Relaxed structures: Fm-3m ThGe(100) on P4/mmm TiAl(001)

4 cells of ThGe(100) on 9 of TiAl(001), with [01-1] along [100]; the film is strained by −2.0% and −2.0% in the plane and +0.4% along its normal. The learned potential PET-MAD placed the film on the substrate, for up to three pairs of terminations. DFT then relaxed up to 6 Å on each side of the interface, with the rest of the substrate held and the rest of the film rigid, and the same atoms of each slab alone.

The interface (27 Al, 16 Ge, 16 Th and 27 Ti atoms), relaxed in r2SCAN+rVV10:
86
Lattice="8.4186 0 0 0 8.4186 0 0 0 35.84" pbc="T T F"
Al 1.4 1.404 7.036
Al 4.207 1.404 7.036
Al 7.013 1.404 7.036
Al 1.4 4.21 7.036
Al 4.207 4.21 7.036
Al 7.013 4.21 7.036
Al 1.4 7.016 7.036
Al 4.207 7.016 7.036
Al 7.013 7.016 7.036
Ti 2.805 0 8.947
Ti 5.611 0 8.947
Ti 8.417 0 8.947
Ti 2.805 2.806 8.947
Ti 5.611 2.806 8.947
Ti 8.417 2.806 8.947
Ti 2.805 5.612 8.947
Ti 5.611 5.612 8.947
Ti 8.417 5.612 8.947
Al 1.402 1.403 10.986
Al 4.208 1.403 10.986
Al 7.014 1.403 10.986
Al 1.402 4.209 10.986
Al 4.208 4.209 10.986
Al 7.014 4.209 10.986
Al 1.402 7.015 10.986
Al 4.208 7.015 10.986
Al 7.014 7.015 10.986
Ti -0.001 0.001 13.003
Ti 2.804 0.001 13.003
Ti 5.611 0.019 12.969
Ti -0.001 2.805 13.002
Ti 2.804 2.805 13.002
Ti 5.611 2.785 12.972
Ti 0.019 5.612 12.97
Ti 2.785 5.612 12.97
Ti 5.611 5.612 13.019
Al 1.401 1.405 14.98
Al 4.249 1.402 15.028
Al 6.973 1.403 15.028
Al 1.402 4.249 15.028
Al 4.16 4.162 14.958
Al 7.062 4.161 14.958
Al 1.402 6.974 15.028
Al 4.162 7.061 14.959
Al 7.06 7.062 14.959
Ti 5.612 5.609 16.574
Ti 0.01 0.013 16.896
Ti 2.792 0.012 16.896
Ti 0.008 2.796 16.902
Ti 2.794 2.795 16.901
Ti 5.611 2.979 17.098
Ti 2.99 5.612 17.105
Ti 8.237 5.613 17.102
Ti 5.611 8.226 17.109
Ge 3.546 3.517 19.304
Ge 7.689 3.514 19.31
Ge 3.559 7.644 19.276
Ge 7.675 7.647 19.281
Th 5.618 5.576 19.732
Th 1.408 1.368 19.788
Th 5.615 1.377 19.819
Th 1.407 5.588 19.819
Ge 1.408 1.369 22.729
Ge 5.617 1.369 22.734
Th 3.507 3.469 22.672
Th 7.727 3.469 22.671
Ge 1.408 5.579 22.734
Ge 5.617 5.58 22.688
Th 3.507 7.689 22.675
Th 7.727 7.689 22.674
Th 1.409 1.368 25.717
Th 5.619 1.368 25.717
Ge 3.51 3.474 25.742
Ge 7.72 3.474 25.742
Th 1.409 5.577 25.717
Th 5.619 5.577 25.717
Ge 3.51 7.684 25.742
Ge 7.72 7.684 25.742
Th 3.518 3.47 28.682
Th 7.728 3.47 28.682
Th 3.518 7.68 28.682
Th 7.728 7.68 28.682
Ge 1.415 1.365 28.872
Ge 5.625 1.365 28.872
Ge 1.415 5.574 28.872
Ge 5.625 5.574 28.872

The strained slab of Fm-3m ThGe(100) alone (16 Ge and 16 Th atoms), relaxed in r2SCAN+rVV10:
32
Lattice="8.4186 0 0 0 8.4186 0 0 0 22.4" pbc="T T F"
Ge 3.52 3.448 6.582
Ge 7.73 3.448 6.582
Ge 3.52 7.657 6.582
Ge 7.73 7.657 6.582
Th 1.415 1.343 6.689
Th 5.625 1.343 6.689
Th 1.416 5.553 6.689
Th 5.625 5.553 6.689
Ge 1.415 1.344 9.658
Ge 5.624 1.344 9.658
Th 3.519 3.449 9.661
Th 7.729 3.449 9.661
Ge 1.415 5.553 9.658
Ge 5.624 5.553 9.658
Th 3.519 7.658 9.661
Th 7.729 7.658 9.661
Th 1.415 1.343 12.691
Th 5.625 1.343 12.691
Ge 3.517 3.449 12.716
Ge 7.726 3.449 12.716
Th 1.415 5.552 12.691
Th 5.625 5.552 12.691
Ge 3.517 7.658 12.716
Ge 7.726 7.658 12.716
Th 3.524 3.445 15.656
Th 7.734 3.445 15.656
Th 3.524 7.655 15.656
Th 7.734 7.655 15.656
Ge 1.421 1.34 15.845
Ge 5.631 1.34 15.845
Ge 1.421 5.549 15.845
Ge 5.631 5.549 15.845

The interface (27 Al, 16 Ge, 16 Th and 27 Ti atoms), relaxed in r2SCAN+rVV10:
86
Lattice="8.4186 0 0 0 8.4186 0 0 0 35.84" pbc="T T F"
Ti 2.801 2.805 7.021
Ti 5.608 2.805 7.021
Ti 8.414 2.805 7.021
Ti 2.801 5.611 7.021
Ti 5.608 5.611 7.021
Ti 8.414 5.611 7.021
Ti 2.801 8.417 7.021
Ti 5.608 8.417 7.021
Ti 8.414 8.417 7.021
Al 1.402 1.406 8.941
Al 4.208 1.406 8.941
Al 7.014 1.406 8.941
Al 1.402 4.212 8.941
Al 4.208 4.212 8.941
Al 7.014 4.212 8.941
Al 1.402 7.018 8.941
Al 4.208 7.018 8.941
Al 7.014 7.018 8.941
Ti 2.805 0 10.959
Ti 5.611 0 10.959
Ti 8.417 0 10.959
Ti 2.805 2.806 10.959
Ti 5.611 2.806 10.959
Ti 8.417 2.806 10.959
Ti 2.805 5.612 10.959
Ti 5.611 5.612 10.959
Ti 8.417 5.612 10.959
Al 1.431 1.403 12.948
Al 6.984 1.403 12.948
Al 1.428 4.183 12.931
Al 4.208 4.179 12.948
Al 6.987 4.183 12.931
Al 1.428 7.042 12.93
Al 4.208 7.045 12.948
Al 6.987 7.042 12.931
Al 4.208 1.403 12.969
Ti 8.417 5.612 14.803
Ti 8.417 0.026 14.915
Ti 8.417 2.78 14.915
Ti 2.831 5.612 14.915
Ti 5.584 5.612 14.915
Ti 2.823 0.018 15.09
Ti 5.592 0.018 15.091
Ti 2.822 2.788 15.091
Ti 5.592 2.788 15.092
Al 1.335 4.276 16.763
Al 7.08 4.276 16.764
Al 1.335 6.949 16.762
Al 7.08 6.949 16.763
Al 1.348 1.403 16.993
Al 7.067 1.403 16.993
Al 4.207 4.262 16.993
Al 4.207 6.962 16.993
Al 4.207 1.403 17.142
Ge 8.414 5.611 18.883
Ge 8.414 1.402 19.322
Ge 4.205 5.611 19.322
Ge 4.204 1.402 19.682
Th 2.134 3.472 19.683
Th 6.274 3.471 19.682
Th 2.134 7.75 19.683
Th 6.274 7.751 19.683
Th 4.203 1.401 22.649
Th 8.413 1.401 22.594
Ge 2.087 3.518 22.624
Ge 6.319 3.518 22.624
Th 4.203 5.611 22.594
Th 8.413 5.611 22.602
Ge 2.087 7.704 22.624
Ge 6.319 7.704 22.624
Th 2.1 3.506 25.631
Th 6.309 3.506 25.631
Th 2.1 7.715 25.631
Th 6.309 7.715 25.631
Ge 4.201 1.403 25.656
Ge 8.41 1.403 25.656
Ge 4.201 5.612 25.656
Ge 8.41 5.612 25.656
Th 0 1.399 28.597
Th 4.209 1.399 28.597
Th 0 5.608 28.597
Th 4.209 5.608 28.597
Ge 2.106 3.502 28.786
Ge 6.315 3.502 28.786
Ge 2.106 7.712 28.786
Ge 6.315 7.712 28.786
